Relaxed point defects in Mo4N3 (Imm2)

Each is one defect in a periodic cell, named by the atoms that it adds and removes. Nearby atoms may have rearranged, and its site needn't be the most stable one. Unless it was free, the lattice is the bulk crystal's, which may come from another functional.

Pt in place of one Mo atom (Mo47N36Pt), relaxed in r2SCAN:
84
Lattice="0 -7.0982 -7.4926 8.5649 7.0982 0 17.1298 14.1965 14.9853" pbc="T T T"
Mo 1.426 -5.009 -6.198
Mo 5.703 0 -4.885
N 2.852 -2.127 -4.603
N 5.715 -2.126 -4.608
N 8.565 2.138 -4.569
Mo 1.436 -3.55 -3.748
N 4.286 0 -3.288
N 7.119 0 -3.26
Mo 2.88 -1.463 -2.475
Mo 5.713 -1.444 -2.453
Mo 5.713 1.444 -2.453
Mo 8.565 1.443 -2.428
Mo 7.133 3.547 -1.139
Mo 9.996 3.547 -1.139
N 4.281 1.421 -0.852
N 10.097 5.606 -0.927
N 12.846 5.677 -0.852
N 7.135 1.417 -0.836
N 9.995 1.417 -0.836
Mo 2.823 0 -0.036
Mo 14.263 7.098 0.007
Pt 8.565 7.098 0.186
N 5.712 3.556 0.479
N 8.565 3.569 0.461
N 11.418 3.556 0.479
Mo 4.279 2.108 1.289
Mo 7.137 2.104 1.297
Mo 9.993 2.104 1.297
Mo 7.138 5.009 1.295
Mo 9.991 5.009 1.295
Mo 12.844 4.99 1.289
Mo 11.427 7.098 2.608
Mo 14.277 7.098 2.609
Mo 8.565 7.098 2.733
N 8.565 4.96 2.924
N 11.414 4.973 2.884
N 14.278 4.971 2.889
N 11.414 9.224 2.884
N 14.278 9.225 2.889
N 17.13 9.225 2.916
Mo 7.129 3.55 3.745
Mo 10.001 3.55 3.745
Mo 12.847 10.647 3.758
N 10.011 7.098 4.232
N 12.844 7.098 4.204
N 15.715 7.098 4.217
Mo 14.25 5.635 5.018
Mo 11.417 5.654 5.039
Mo 11.417 8.542 5.039
Mo 14.25 8.561 5.018
Mo 8.565 5.655 5.065
Mo 17.13 8.528 5.069
Mo 12.847 10.647 6.367
Mo 15.698 10.649 6.354
Mo 18.561 10.649 6.354
N 12.849 8.519 6.641
N 15.598 8.59 6.565
N 18.662 8.59 6.565
N 21.414 12.776 6.641
N 15.7 12.78 6.657
N 18.56 12.78 6.657
Mo 14.306 7.098 7.456
Mo 17.13 14.196 7.514
Mo 19.996 14.196 7.5
N 14.277 10.641 7.971
N 17.13 10.628 7.954
N 19.982 10.641 7.971
Mo 12.851 9.206 8.782
Mo 15.703 9.188 8.787
Mo 15.702 12.093 8.79
Mo 18.558 12.093 8.79
Mo 21.416 12.089 8.782
Mo 17.13 14.196 10.121
Mo 19.982 14.196 10.102
N 17.13 12.069 10.409
N 19.982 16.323 10.382
N 22.845 16.322 10.377
Mo 15.694 10.646 11.237
Mo 21.412 17.746 11.25
N 18.544 14.196 11.71
Mo 20.01 15.659 12.511
Mo 17.13 12.766 12.562
Mo 21.412 17.746 13.86
N 24.163 19.803 14.058

Pt in place of one N atom (Mo48N35Pt), relaxed in r2SCAN:
84
Lattice="0 -7.0982 -7.4926 8.5649 7.0982 0 17.1298 14.1965 14.9853" pbc="T T T"
Mo 1.582 -5.013 -6.358
Mo 5.714 0.017 -4.885
N 2.932 -2.071 -4.641
N 5.735 -2.111 -4.61
Pt 8.565 2.357 -4.48
Mo 10.355 3.667 -3.578
N 4.293 0.017 -3.284
N 7.159 -0.026 -3.258
Mo 5.713 -1.446 -2.459
Mo 2.886 -1.393 -2.436
Mo 5.716 1.459 -2.444
Mo 8.565 1.32 -2.257
Mo 12.827 3.551 -1.158
Mo 7.151 3.545 -1.075
Mo 9.979 3.545 -1.075
N 4.283 1.43 -0.87
N 12.866 5.675 -0.854
N 7.106 1.399 -0.782
N 10.024 1.399 -0.782
N 9.994 5.677 -0.821
Mo 0 -0.03 -0.033
Mo 2.874 -0.013 -0.013
Mo 14.275 7.083 -0.011
N 5.706 3.545 0.466
N 8.565 3.537 0.52
N 11.424 3.545 0.466
Mo 4.319 2.104 1.263
Mo 7.151 2.078 1.314
Mo 9.979 2.078 1.314
Mo 7.142 4.977 1.301
Mo 9.988 4.977 1.301
Mo 12.817 5.003 1.268
Mo 8.565 7.015 2.605
Mo 11.415 7.115 2.607
Mo 14.254 7.105 2.59
N 8.565 4.929 2.911
N 11.394 4.987 2.883
N 14.198 5.027 2.851
N 11.519 9.233 2.855
N 14.304 9.214 2.887
N 17.13 9.216 2.917
Mo 4.379 3.546 3.69
Mo 12.75 3.546 3.69
Mo 15.696 10.634 3.754
Mo 18.564 10.634 3.754
N 9.97 7.073 4.235
N 12.837 7.115 4.209
N 15.679 7.088 4.217
Mo 11.417 5.652 5.034
Mo 17.13 8.53 5.021
Mo 11.414 8.557 5.049
Mo 14.275 8.554 5.023
Mo 8.565 5.627 5.062
Mo 14.243 5.705 5.057
Mo 15.697 10.65 6.347
Mo 18.563 10.65 6.347
N 12.847 8.529 6.622
N 15.708 8.498 6.607
N 18.552 8.498 6.607
N 21.393 12.773 6.639
N 15.696 12.753 6.652
N 18.564 12.753 6.652
Mo 14.256 7.086 7.48
Mo 19.984 14.181 7.481
Mo 17.13 14.127 7.58
N 17.13 10.596 7.925
N 14.231 10.673 7.928
N 20.028 10.673 7.928
Mo 15.548 9.183 8.627
Mo 12.811 9.202 8.755
Mo 15.692 12.091 8.79
Mo 18.567 12.091 8.79
Mo 21.443 12.101 8.761
Mo 17.13 14.169 10.131
Mo 20.005 14.203 10.082
N 22.74 16.332 10.347
N 17.13 12.085 10.41
N 19.956 16.312 10.379
Mo 23.905 17.864 11.407
N 18.581 14.186 11.709
Mo 17.13 12.728 12.528
Mo 19.984 15.653 12.516
Mo 21.432 17.747 13.828
N 24.265 19.874 14.164
